Relaxed point defects in PrCoAl4 (Pmma)

Each is one defect in a periodic cell, named by the atoms that it adds and removes. Nearby atoms may have rearranged, and its site needn't be the most stable one. Unless it was free, the lattice is the bulk crystal's, which may come from another functional.

One Pr vacancy (Al32Co8Pr7), relaxed in r2SCAN:
47
Lattice="-7.6608 0 6.911 0 8.039 -6.911 -15.3216 16.078 -13.8221" pbc="T T T"
Al -19.163 20.116 -13.82
Al -15.311 20.079 -13.82
Al -15.289 16.078 -13.739
Al -11.524 16.078 -13.739
Al -13.406 18.027 -13.434
Al -21.067 22.168 -13.434
Co -9.553 16.078 -12.568
Co -17.237 20.097 -12.569
Al -10.989 14.109 -11.773
Al -8.218 14.065 -11.799
Al -15.824 18.047 -11.773
Al -18.595 18.091 -11.799
Pr -21.067 20.085 -11.157
Pr -9.576 12.058 -9.58
Pr -17.256 16.078 -9.574
Al -14.763 14.118 -8.999
Al -12.05 14.118 -8.999
Al -22.426 18.082 -8.902
Al -19.709 18.082 -8.902
Co -13.406 12.067 -8.195
Co -21.067 16.078 -8.16
Al -9.591 10.051 -7.187
Al -17.251 14.066 -7.187
Al -11.502 12.04 -6.909
Al -15.332 16.078 -6.945
Al -5.746 10.051 -6.657
Al -13.406 14.066 -6.657
Co -1.938 8.039 -5.657
Co -9.576 12.058 -5.658
Al -3.273 6.026 -4.888
Al -0.503 6.07 -4.862
Al -10.989 10.008 -4.862
Al -8.218 10.052 -4.888
Pr -5.746 8.039 -4.269
Pr -13.406 12.071 -4.246
Pr -1.915 4.019 -2.669
Pr -9.556 8.039 -2.663
Al -14.763 9.999 -2.088
Al -12.05 9.999 -2.088
Al -7.104 6.035 -1.991
Al -4.387 6.035 -1.991
Co -5.746 4.011 -1.284
Co -13.406 8.039 -1.224
Al -1.901 2.012 -0.275
Al -9.561 6.027 -0.275
Al -7.65 4.038 0.002
Al -11.48 8.039 -0.034

One Co vacancy (Al32Co7Pr8), relaxed in r2SCAN:
47
Lattice="-7.6608 0 6.911 0 8.039 -6.911 -15.3216 16.078 -13.8221" pbc="T T T"
Al -11.46 16.078 -13.81
Al -19.145 20.145 -13.824
Al -15.329 20.05 -13.824
Al -13.406 18.059 -13.519
Al -21.067 22.136 -13.519
Co -9.474 16.078 -12.644
Co -17.237 20.097 -12.575
Al -10.913 14.088 -11.81
Al -8.183 14.076 -11.803
Al -18.629 18.08 -11.803
Al -15.899 18.068 -11.81
Pr -13.406 16.078 -11.111
Pr -21.067 20.142 -11.133
Pr -9.576 12.058 -9.585
Pr -17.228 16.078 -9.581
Al -14.802 14.011 -8.94
Al -12.011 14.011 -8.94
Al -22.434 18.082 -8.942
Al -19.701 18.082 -8.942
Co -13.406 12.04 -8.149
Co -21.067 16.078 -8.132
Al -9.526 10.035 -7.217
Al -17.187 14.082 -7.217
Al -0.031 8.039 -6.899
Al -11.484 12.011 -6.913
Al -5.746 10.124 -6.589
Al -13.406 13.993 -6.589
Co -2.017 8.039 -5.733
Co -9.576 12.058 -5.664
Al -3.308 6.037 -4.892
Al -0.578 6.049 -4.899
Al -10.913 10.029 -4.899
Al -8.183 10.041 -4.892
Pr -5.746 8.039 -4.266
Pr -13.406 12.014 -4.222
Pr -1.915 4.019 -2.674
Pr -9.585 8.039 -2.67
Al -7.112 6.035 -2.031
Al -4.379 6.035 -2.031
Al -14.802 10.106 -2.029
Al -12.011 10.106 -2.029
Co -5.746 4.038 -1.238
Al -1.965 1.996 -0.306
Al -9.626 6.043 -0.306
Al -15.128 8.039 -0.154
Al -11.685 8.039 -0.154
Al -7.668 4.067 -0.002

One Al vacancy (Al31Co8Pr8), relaxed in r2SCAN:
47
Lattice="-7.6608 0 6.911 0 8.039 -6.911 -15.3216 16.078 -13.8221" pbc="T T T"
Al -15.24 16.132 -13.798
Al -11.573 16.132 -13.798
Al -21.067 22.119 -13.557
Co -9.591 16.068 -12.583
Co -17.222 20.107 -12.583
Al -10.948 14.086 -11.791
Al -8.204 14.051 -11.791
Al -18.594 18.088 -11.784
Al -15.888 18.088 -11.736
Pr -13.406 16.124 -11.186
Pr -21.067 20.089 -11.144
Pr -9.657 12.049 -9.551
Pr -17.318 16.087 -9.551
Al -14.781 14.118 -8.973
Al -12.032 14.118 -8.973
Al -22.361 18.088 -8.768
Al -19.773 18.088 -8.768
Co -13.406 12.166 -8.29
Co -21.067 15.971 -8.29
Al -9.609 10.049 -7.172
Al -17.237 14.068 -7.197
Al -15.24 12.005 -6.887
Al -11.573 12.005 -6.887
Al -7.67 12.051 -6.92
Al -15.331 16.085 -6.92
Al -5.746 10.049 -6.632
Al -13.406 14.057 -6.646
Co -1.9 8.029 -5.672
Co -9.591 12.068 -5.672
Al -3.287 6.012 -4.88
Al -0.543 6.047 -4.88
Al -8.219 10.049 -4.873
Al -10.925 10.049 -4.825
Pr -13.406 12.012 -4.275
Pr -5.746 8.048 -4.233
Pr -1.834 4.01 -2.64
Pr -9.495 8.048 -2.64
Al -7.12 5.979 -2.062
Al -4.371 5.979 -2.062
Al -14.798 10.049 -2.043
Al -12.014 10.049 -2.043
Co -5.746 3.994 -1.266
Co -13.406 8.064 -1.266
Al -1.882 2.01 -0.261
Al -9.576 6.029 -0.286
Al -3.821 4.012 -0.009
Al -11.482 8.046 -0.009
